Relaxed surfaces of Ag2N2SeTh2Te (P4/nmm)

Miller indices refer to the conventional cell with roughly a = 4.1 Å, c = 19.7 Å. A slab's termination, or an adsorbate's site, needn't be the most stable one. Unless it was free, the lattice is the bulk crystal's, which may come from another functional.

A (001) slab (8 Ag, 8 N, 4 Se, 4 Te and 8 Th atoms), relaxed in r2SCAN with the first 16 atoms held:
32
Lattice="5.8523 0 0 0 5.8523 0 0 0 35.3103" pbc="T T F"
Se 1.463 0 13.763
Se 4.389 2.926 13.763
Ag 0 1.463 15.616
Ag 2.926 1.463 15.616
Ag 0 4.389 15.616
Ag 2.926 4.389 15.616
Se 4.389 0 17.469
Se 1.463 2.926 17.469
Th 1.463 0 19.197
Th 4.389 2.926 19.197
N 0 1.463 20.334
N 2.926 1.463 20.334
N 0 4.389 20.334
N 2.926 4.389 20.334
Th 4.389 0 21.467
Th 1.463 2.926 21.467
Te 4.389 0 7.91
Th 1.463 0 9.777
Th 4.389 2.926 9.777
N 0.019 1.482 10.899
N 2.907 1.482 10.899
N 0.019 4.37 10.899
N 2.907 4.37 10.899
Th 4.389 0 11.989
Th 1.463 2.926 12.071
Te 1.463 0 23.432
Te 4.389 2.926 23.432
Ag 0.03 1.493 25.478
Ag 2.896 1.493 25.478
Ag 0.03 4.359 25.478
Ag 2.896 4.359 25.478
Te 1.463 2.926 27.412

A (001) slab (4 Ag, 4 N, 2 Se, 2 Te and 4 Th atoms), relaxed in r2SCAN with the first 7 atoms held:
16
Lattice="4.1382 0 0 0 4.1382 0 0 0 33.355" pbc="T T F"
Ag 3.104 1.035 13.661
Ag 1.035 3.104 13.661
Se 3.104 3.104 15.514
Th 1.035 1.035 17.242
N 3.104 1.035 18.378
N 1.035 3.104 18.378
Th 3.104 3.104 19.511
Th 1.035 1.035 7.878
N 3.104 1.035 8.929
N 1.035 3.104 8.929
Th 3.104 3.104 10.126
Se 1.035 1.035 11.74
Te 1.035 1.035 21.429
Ag 3.104 1.035 23.561
Ag 1.035 3.104 23.561
Te 3.104 3.104 25.434

A (104) slab (16 Ag, 16 N, 8 Se, 8 Te and 16 Th atoms), relaxed in r2SCAN with the first 32 atoms held:
64
Lattice="4.1382 0 0 0 25.7237 0 0 0 26.9703" pbc="T T F"
N 3.104 0.283 10.978
Ag 3.104 6.87 11.109
Ag 3.104 19.732 11.109
N 3.104 13.458 11.241
Te 3.104 3.978 11.381
Se 3.104 16.982 11.501
Th 1.035 1.15 11.707
Th 3.104 23.805 11.83
Th 1.035 14.328 11.972
Th 3.104 11.259 12.096
Se 1.035 21.151 12.302
Te 1.035 8.431 12.422
N 1.035 24.675 12.561
Ag 1.035 5.539 12.693
Ag 1.035 18.401 12.693
N 1.035 12.127 12.825
N 3.104 23.343 14.145
Ag 3.104 4.207 14.277
Ag 3.104 17.069 14.277
N 3.104 10.795 14.409
Te 3.104 1.315 14.549
Se 3.104 14.319 14.668
Th 1.035 24.211 14.874
Th 3.104 21.142 14.998
Th 1.035 11.665 15.14
Th 3.104 8.596 15.264
Se 1.035 18.488 15.47
Te 1.035 5.768 15.589
N 1.035 22.012 15.729
Ag 1.035 2.876 15.861
Ag 1.035 15.738 15.861
N 1.035 9.464 15.993
N 3.104 2.915 7.946
Te 3.104 6.614 8.028
N 3.104 16.111 8.209
Se 3.104 19.561 8.295
Ag 3.104 22.289 8.426
Ag 3.104 9.406 8.451
Th 1.035 3.753 8.568
Th 3.104 0.736 8.726
Th 1.035 16.939 8.853
Se 1.035 23.903 8.911
Te 1.035 11.201 9.018
Th 3.104 13.941 8.977
N 1.035 1.613 9.412
Ag 1.035 7.826 9.497
Ag 1.035 20.749 9.501
N 1.035 14.794 9.678
N 3.104 20.676 17.292
Ag 3.104 1.92 17.473
Ag 3.104 14.72 17.469
N 3.104 8.133 17.559
Th 1.035 21.529 17.993
Te 3.104 24.269 17.952
Se 3.104 11.567 18.059
Th 3.104 18.531 18.117
Th 1.035 9.01 18.245
Th 3.104 5.993 18.402
Ag 1.035 0.34 18.519
Ag 1.035 13.181 18.545
Se 1.035 15.909 18.675
N 1.035 19.359 18.762
Te 1.035 3.132 18.942
N 1.035 6.831 19.024

A (103) slab (12 Ag, 12 N, 6 Se, 6 Te and 12 Th atoms), relaxed in r2SCAN with the first 19 atoms held:
48
Lattice="4.1382 0 0 0 23.2773 0 0 0 26.1216" pbc="T T F"
Th 1.035 13.075 11.151
Ag 3.104 5.569 11.311
Ag 1.035 17.208 11.311
Th 3.104 10.052 11.691
Te 3.104 2.741 11.973
N 3.104 22.302 12.076
N 1.035 11.01 12.295
Te 1.035 7.294 12.398
Th 1.035 23.26 12.681
Ag 1.035 4.466 13.061
Ag 3.104 16.104 13.061
Th 3.104 20.237 13.221
Se 3.104 13.433 13.823
N 1.035 21.199 13.827
N 3.104 9.906 14.045
Se 1.035 17.672 14.049
Th 1.035 10.868 14.651
Ag 3.104 3.362 14.811
Ag 1.035 15.001 14.811
Te 3.104 4.865 8.288
Ag 3.104 7.664 8.327
Th 3.104 12.181 8.369
Te 1.035 9.527 8.647
N 3.104 1.227 8.719
N 1.035 12.954 8.808
Th 1.035 2.146 9.24
Ag 1.035 6.272 9.596
Th 3.104 22.46 9.779
Ag 3.104 18.337 9.883
Se 1.035 19.978 10.233
N 1.035 0.134 10.359
Se 3.104 15.662 10.363
N 3.104 12.094 10.566
Th 3.104 7.75 15.199
N 3.104 20.082 15.541
N 1.035 8.771 15.743
Te 3.104 0.406 15.789
Te 1.035 4.995 15.985
Th 1.035 21.003 16.142
Ag 1.035 2.213 16.264
Ag 3.104 14.225 16.514
Th 3.104 18.053 16.634
N 1.035 18.97 17.183
N 3.104 7.962 17.533
Se 3.104 11.243 17.526
Se 1.035 15.586 17.58
Ag 1.035 12.916 17.839
Th 1.035 8.804 17.926

A (106) slab (16 Ag, 16 N, 8 Se, 8 Te and 16 Th atoms), relaxed in r2SCAN with the first 25 atoms held:
64
Lattice="4.1382 0 0 0 31.6892 0 0 0 27.0305" pbc="T T F"
Th 1.035 9.199 11.432
Se 3.104 11.894 11.501
N 1.035 22.462 11.507
Ag 3.104 14.667 11.667
Ag 3.104 30.511 11.667
N 1.035 6.871 11.827
N 3.104 20.84 12.792
Ag 1.035 13.045 12.953
Ag 1.035 28.89 12.953
N 3.104 5.25 13.113
Se 1.035 15.818 13.119
Th 3.104 18.513 13.187
Te 1.035 0.089 13.265
Th 3.104 2.925 13.511
Th 1.035 21.544 13.68
Te 3.104 24.38 13.926
Th 1.035 5.956 14.003
Se 3.104 8.651 14.072
N 1.035 19.219 14.078
Ag 3.104 11.424 14.238
Ag 3.104 27.269 14.238
N 1.035 3.629 14.399
N 3.104 17.598 15.363
Ag 1.035 9.803 15.524
Ag 1.035 25.647 15.524
Te 1.035 7.109 7.113
N 3.104 11.758 8.123
Th 3.104 9.475 8.406
Ag 1.035 4.954 8.561
Th 1.035 12.422 8.929
Se 3.104 15.111 8.887
N 1.035 10.15 9.307
Ag 3.104 17.736 9.524
Ag 1.035 31.074 9.896
Ag 3.104 1.209 10.062
Ag 1.035 16.016 10.326
Se 1.035 19.24 10.281
N 3.104 24.036 10.34
Te 1.035 3.16 10.518
N 3.104 8.463 10.524
Th 3.104 21.698 10.679
Th 3.104 6.181 10.97
Th 1.035 24.692 11.085
Te 3.104 27.713 11.305
N 3.104 2.017 15.665
Se 1.035 12.558 15.655
Th 3.104 15.277 15.665
Te 1.035 28.388 15.934
Th 3.104 31.457 16.044
Th 1.035 18.287 16.298
Th 1.035 2.739 16.516
Ag 3.104 23.694 16.541
N 1.035 15.931 16.552
Te 3.104 21.054 16.592
N 1.035 0.438 16.832
Se 3.104 5.245 16.834
Ag 3.104 8.476 16.89
Ag 1.035 6.733 17.63
N 3.104 14.306 17.819
Se 1.035 9.337 18.309
Th 3.104 12.084 18.252
Th 1.035 15.044 18.681
N 1.035 12.738 19.038
Te 3.104 17.687 19.216

A (001) slab (16 Ag, 16 N, 8 Se, 8 Te and 16 Th atoms), relaxed in r2SCAN with the first 32 atoms held:
64
Lattice="8.2765 0 0 0 8.2765 0 0 0 35.3103" pbc="T T F"
Se 1.035 3.104 13.763
Se 5.173 3.104 13.763
Se 1.035 7.242 13.763
Se 5.173 7.242 13.763
Ag 1.035 1.035 15.616
Ag 5.173 1.035 15.616
Ag 3.104 3.104 15.616
Ag 7.242 3.104 15.616
Ag 1.035 5.173 15.616
Ag 5.173 5.173 15.616
Ag 3.104 7.242 15.616
Ag 7.242 7.242 15.616
Se 3.104 1.035 17.469
Se 7.242 1.035 17.469
Se 3.104 5.173 17.469
Se 7.242 5.173 17.469
Th 1.035 3.104 19.197
Th 5.173 3.104 19.197
Th 1.035 7.242 19.197
Th 5.173 7.242 19.197
N 1.035 1.035 20.334
N 5.173 1.035 20.334
N 3.104 3.104 20.334
N 7.242 3.104 20.334
N 1.035 5.173 20.334
N 5.173 5.173 20.334
N 3.104 7.242 20.334
N 7.242 7.242 20.334
Th 3.104 1.035 21.467
Th 7.242 1.035 21.467
Th 3.104 5.173 21.467
Th 7.242 5.173 21.467
Te 7.242 1.035 7.918
Te 3.104 5.174 7.918
Th 1.034 3.104 9.784
Th 5.173 3.104 9.784
Th 1.035 7.242 9.784
Th 5.173 7.242 9.784
N 1.061 1.035 10.906
N 5.146 1.035 10.906
N 3.104 3.077 10.906
N 7.242 3.132 10.906
N 1.008 5.174 10.906
N 5.2 5.174 10.906
N 7.242 7.215 10.906
N 3.104 7.27 10.906
Th 7.242 1.035 11.996
Th 3.104 5.173 11.996
Th 3.104 1.035 12.078
Th 7.242 5.173 12.078
Te 1.05 7.214 23.377
Te 5.158 7.214 23.377
Te 1.008 3.168 23.532
Te 5.2 3.168 23.532
Ag 1.602 0.924 25.176
Ag 4.606 0.924 25.176
Ag 7.242 7.472 25.245
Ag 3.104 3.285 25.439
Ag 0.464 5.008 25.474
Ag 5.744 5.008 25.474
Ag 1.058 7.408 27.248
Ag 5.149 7.408 27.248
Te 3.104 0.939 27.569
Te 7.242 5.726 27.739
